Relaxed structures: Fm-3m HoN(100) on R-3m BaSiF6(11-20)

5 cells of HoN(100) on 2 of BaSiF6(11-20), with [001] along [1-10-1]; the film is strained by +0.4% and −3.0% in the plane and +0.7% along its normal. The learned potential PET-MAD placed the film on the substrate, for up to three pairs of terminations. DFT then relaxed up to 6 Å on each side of the interface, with the rest of the substrate held and the rest of the film rigid, and the same atoms of each slab alone.

The interface (12 Ba, 72 F, 50 Ho, 50 N and 12 Si atoms), relaxed in r2SCAN+rVV10:
196
Lattice="4.7223 0 0 2.0742 12.0987 0 0 0 60.48" pbc="T T F"
F 3.409 0.625 7.856
F 4.707 5.421 7.861
F 2.085 6.674 7.856
F 3.383 11.47 7.861
F 1.574 1.524 9.016
F 1.827 4.521 9.013
Si 1.039 6.047 8.989
F 4.972 7.573 9.016
F 5.226 10.57 9.013
Si 4.437 12.096 8.989
Ba 4.063 3.023 9.137
Ba 2.739 9.073 9.137
F 3.416 0.566 10.222
F 4.716 5.48 10.228
F 2.092 6.616 10.222
F 3.392 11.53 10.228
F 0.616 2.49 11.483
F 2.782 3.558 11.483
F 4.014 8.539 11.483
F 6.18 9.608 11.483
Ba 0.001 -0.001 12.624
Ba 3.399 6.048 12.624
F 2.403 1.486 12.669
Si 1.7 3.024 12.679
F 0.998 4.563 12.668
F 5.801 7.535 12.669
Si 5.098 9.074 12.679
F 4.396 10.612 12.668
F 0.612 2.489 13.858
F 2.786 3.56 13.858
F 4.01 8.538 13.858
F 6.185 9.61 13.858
F 3.448 0.536 15.048
F 4.672 5.514 15.048
F 2.124 6.585 15.048
F 3.348 11.563 15.048
Si 2.361 0 16.236
F 1.655 1.543 16.236
Ba 4.06 3.025 16.236
F 1.743 4.506 16.236
Si 1.037 6.049 16.236
F 5.054 7.592 16.236
Ba 2.736 9.074 16.236
F 5.141 10.556 16.236
F 3.448 0.536 17.423
F 4.672 5.514 17.423
F 2.124 6.585 17.423
F 3.348 11.563 17.423
F 0.612 2.489 18.614
F 2.786 3.56 18.614
F 4.01 8.538 18.614
F 6.185 9.61 18.614
Ba 0 0 19.801
F 2.405 1.482 19.801
Si 1.699 3.025 19.801
F 0.993 4.568 19.801
Ba 3.398 6.049 19.801
F 5.803 7.531 19.801
Si 5.097 9.074 19.801
F 4.391 10.617 19.801
F 0.612 2.489 20.989
F 2.786 3.56 20.989
F 4.01 8.538 20.989
F 6.185 9.61 20.989
F 3.448 0.536 22.179
F 4.672 5.514 22.179
F 2.124 6.585 22.179
F 3.348 11.563 22.179
Si 2.36 0.003 23.35
F 5.053 7.589 23.348
F 1.662 1.549 23.378
Ba 4.052 3.055 23.38
F 1.741 4.515 23.359
Si 5.758 6.052 23.378
Ba 2.744 9.047 23.38
F 5.133 10.557 23.368
F 3.461 0.522 24.525
F 3.331 11.581 24.522
F 4.686 5.509 24.57
F 2.117 6.586 24.566
F 2.688 3.699 25.74
F 4.117 8.404 25.742
F 0.57 2.563 25.816
F 6.233 9.538 25.816
F 2.5 1.49 26.716
F 4.303 10.617 26.723
Ba 0.003 0.003 26.822
Si 1.75 2.994 26.953
Si 5.052 9.113 26.954
F 0.986 4.492 27.222
Ba 3.401 6.053 27.153
F 5.817 7.614 27.218
F 0.82 2.217 28.136
F 2.946 3.449 28.065
F 3.853 8.661 28.064
F 5.977 9.895 28.137
N 3.4 6.057 30.183
Ho 3.46 3.623 30.422
Ho 3.339 8.49 30.421
Ho 1.156 1.233 30.468
N 3.521 1.183 30.489
Ho 1.038 6.057 30.505
N 3.278 10.931 30.488
Ho 5.643 10.88 30.468
N 1.087 3.683 30.599
N 5.712 8.432 30.6
N 1.156 1.211 32.833
Ho 3.516 1.218 32.846
Ho 1.097 3.631 32.85
N 3.454 3.659 32.841
N 1.039 6.057 32.823
N 3.345 8.455 32.841
Ho 5.702 8.483 32.85
Ho 3.283 10.895 32.846
N 5.644 10.903 32.833
Ho 3.4 6.057 32.884
Ho 1.153 1.218 35.284
N 3.515 1.218 35.284
N 1.096 3.637 35.284
Ho 3.457 3.637 35.284
Ho 1.039 6.057 35.284
N 3.4 6.057 35.284
Ho 3.342 8.477 35.284
N 5.704 8.477 35.284
N 3.285 10.896 35.284
Ho 5.646 10.896 35.284
N 1.153 1.218 37.723
Ho 3.515 1.218 37.723
Ho 1.096 3.637 37.723
N 3.457 3.637 37.723
N 1.039 6.057 37.723
Ho 3.4 6.057 37.723
N 3.342 8.477 37.723
Ho 5.704 8.477 37.723
Ho 3.285 10.896 37.723
N 5.646 10.896 37.723
Ho 1.153 1.218 40.163
N 3.515 1.218 40.163
N 1.096 3.637 40.163
Ho 3.457 3.637 40.163
Ho 1.039 6.057 40.163
N 3.4 6.057 40.163
Ho 3.342 8.477 40.163
N 5.704 8.477 40.163
N 3.285 10.896 40.163
Ho 5.646 10.896 40.163
N 1.153 1.218 42.603
Ho 3.515 1.218 42.603
Ho 1.096 3.637 42.603
N 3.457 3.637 42.603
N 1.039 6.057 42.603
Ho 3.4 6.057 42.603
N 3.342 8.477 42.603
Ho 5.704 8.477 42.603
Ho 3.285 10.896 42.603
N 5.646 10.896 42.603
Ho 1.153 1.218 45.043
N 3.515 1.218 45.043
N 1.096 3.637 45.043
Ho 3.457 3.637 45.043
Ho 1.039 6.057 45.043
N 3.4 6.057 45.043
Ho 3.342 8.477 45.043
N 5.704 8.477 45.043
N 3.285 10.896 45.043
Ho 5.646 10.896 45.043
N 1.153 1.218 47.483
Ho 3.515 1.218 47.483
Ho 1.096 3.637 47.483
N 3.457 3.637 47.483
N 1.039 6.057 47.483
Ho 3.4 6.057 47.483
N 3.342 8.477 47.483
Ho 5.704 8.477 47.483
Ho 3.285 10.896 47.483
N 5.646 10.896 47.483
Ho 1.153 1.216 49.964
N 3.514 1.218 49.981
N 1.095 3.638 49.981
Ho 3.457 3.636 49.964
Ho 1.039 6.056 49.964
N 3.399 6.057 49.981
Ho 3.342 8.476 49.964
N 5.703 8.477 49.981
N 3.284 10.897 49.981
Ho 5.646 10.895 49.964
N 1.153 1.215 52.329
N 3.457 3.635 52.329
N 1.038 6.055 52.329
N 3.342 8.475 52.329
N 5.646 10.894 52.329
Ho 3.514 1.214 52.38
Ho 1.096 3.634 52.38
Ho 3.4 6.054 52.38
Ho 5.703 8.473 52.38
Ho 3.285 10.893 52.38

The strained slab of Fm-3m HoN(100) alone (50 Ho and 50 N atoms), relaxed in r2SCAN+rVV10:
100
Lattice="4.7223 0 0 2.0742 12.0987 0 0 0 35.84" pbc="T T F"
Ho 1.16 1.228 7.014
Ho 3.464 3.648 7.014
Ho 1.045 6.067 7.014
Ho 3.349 8.487 7.014
Ho 5.653 10.907 7.014
N 3.521 1.231 7.064
N 1.103 3.65 7.064
N 3.406 6.07 7.064
N 5.71 8.49 7.064
N 3.292 10.91 7.064
N 1.16 1.229 9.367
Ho 3.521 1.228 9.388
Ho 1.103 3.648 9.388
N 3.464 3.649 9.367
N 1.045 6.069 9.367
Ho 3.407 6.068 9.388
N 3.349 8.489 9.367
Ho 5.71 8.488 9.388
Ho 3.292 10.907 9.388
N 5.653 10.908 9.367
Ho 1.16 1.229 11.822
N 3.521 1.229 11.822
N 1.103 3.649 11.822
Ho 3.464 3.649 11.822
Ho 1.045 6.069 11.822
N 3.407 6.069 11.822
Ho 3.349 8.488 11.822
N 5.71 8.488 11.822
N 3.292 10.908 11.822
Ho 5.653 10.908 11.822
N 1.16 1.229 14.262
Ho 3.521 1.229 14.262
Ho 1.103 3.649 14.262
N 3.464 3.649 14.262
N 1.045 6.069 14.262
Ho 3.407 6.069 14.262
N 3.349 8.488 14.262
Ho 5.71 8.488 14.262
Ho 3.292 10.908 14.262
N 5.653 10.908 14.262
Ho 1.16 1.229 16.701
N 3.521 1.229 16.701
N 1.103 3.649 16.701
Ho 3.464 3.649 16.701
Ho 1.045 6.069 16.701
N 3.407 6.069 16.701
Ho 3.349 8.488 16.701
N 5.71 8.488 16.701
N 3.292 10.908 16.701
Ho 5.653 10.908 16.701
N 1.16 1.229 19.141
Ho 3.521 1.229 19.141
Ho 1.103 3.649 19.141
N 3.464 3.649 19.141
N 1.045 6.069 19.141
Ho 3.407 6.069 19.141
N 3.349 8.488 19.141
Ho 5.71 8.488 19.141
Ho 3.292 10.908 19.141
N 5.653 10.908 19.141
Ho 1.16 1.229 21.581
N 3.521 1.229 21.581
N 1.103 3.649 21.581
Ho 3.464 3.649 21.581
Ho 1.045 6.069 21.581
N 3.407 6.069 21.581
Ho 3.349 8.488 21.581
N 5.71 8.488 21.581
N 3.292 10.908 21.581
Ho 5.653 10.908 21.581
N 1.16 1.229 24.021
Ho 3.521 1.229 24.021
Ho 1.103 3.649 24.021
N 3.464 3.649 24.021
N 1.045 6.069 24.021
Ho 3.407 6.069 24.021
N 3.349 8.488 24.021
Ho 5.71 8.488 24.021
Ho 3.292 10.908 24.021
N 5.653 10.908 24.021
Ho 1.16 1.228 26.503
N 3.521 1.229 26.519
N 1.102 3.649 26.519
Ho 3.464 3.648 26.503
Ho 1.045 6.067 26.503
N 3.406 6.069 26.519
Ho 3.349 8.487 26.503
N 5.71 8.489 26.519
N 3.291 10.908 26.519
Ho 5.653 10.907 26.503
N 1.159 1.227 28.868
Ho 3.521 1.226 28.918
Ho 1.102 3.646 28.918
N 3.463 3.647 28.868
N 1.044 6.066 28.868
Ho 3.406 6.065 28.918
N 3.348 8.486 28.868
Ho 5.71 8.485 28.918
Ho 3.291 10.905 28.918
N 5.652 10.906 28.868
